BaSrGa2O4F2 (I4/mmm)

BaSrGa2O4F2 was built from BaGaO2F (P4/mmm; itself a randomly generated crystal) by replacing 50% of the Ba by Sr in an ordered pattern.

VASP relaxed the cell in PBEsol, with PBE PAW potentials (O, F, Ga_d, Sr_sv, Ba_sv_GW), a 520 eV cutoff, Gaussian smearing of 0.02 eV. That geometry also served for the hybrid HSE06@PBE (GPAW). A copy was also relaxed with the machine-learned potential SevenNet-l3i5.

Computing times, on virtual CPUs of a shared server
Method | k-points | One run
PBEsol (VASP) | 6×6×6 | not given
r2SCAN (GPAW) | 6×6×6 | 8.9 min on 4 CPUs
HSE06@PBE (GPAW) | 4×4×4 | 4.1 min on 4 CPUs
SevenNet-l3i5 | n/a | 1.3 s on 1 CPU
One run is the wall time to compute the 10-atom cell from scratch, at fixed geometry with those k-points, plus any analysis of its bands, orbitals and charges, which differs between methods.

A machine-learned potential finds that this structure, once disturbed, distorts and gains at least 5 meV per atom.

data_BaSrGa2O4F2
_symmetry_space_group_name_H-M 'I4/mmm'
_symmetry_Int_Tables_number 139
_cell_length_a 5.509
_cell_length_b 5.509
_cell_length_c 8.144
_cell_angle_alpha 90
_cell_angle_beta 90
_cell_angle_gamma 90
loop_
_atom_site_label
_atom_site_fract_x
_atom_site_fract_y
_atom_site_fract_z
O1 0.25 0.25 0.25
F1 0 0.5 0
Ga1 0 0.5 0.25
Sr1 0 0 0.5
Ba1 0 0 0

Ga has 2 F at 2.04 and 4 O at 1.95 Å.

Property | Method and value
Band gap (eV) | PBEsol gives 1.21, HSE06@PBE gives 2.96
Formation energy (eV/atom) | PBEsol gives −2.610, SevenNet-l3i5 gives −2.503
Volume per atom (Å³) | PBEsol gives 12.36, SevenNet-l3i5 gives 12.96
Bulk modulus (GPa) | PBEsol gives 139, SevenNet-l3i5 gives 126
Harmonic-mean electron mass (m_e) | PBEsol gives 0.260
Shear modulus (GPa) | PBEsol gives 82, SevenNet-l3i5 gives 74

In PBEsol the gap is direct in this ordered cell; the valence edge is mainly O p.

At 0 K, PBEsol finds it unstable, with imaginary vibration at the zone centre (down to 120i cm⁻¹).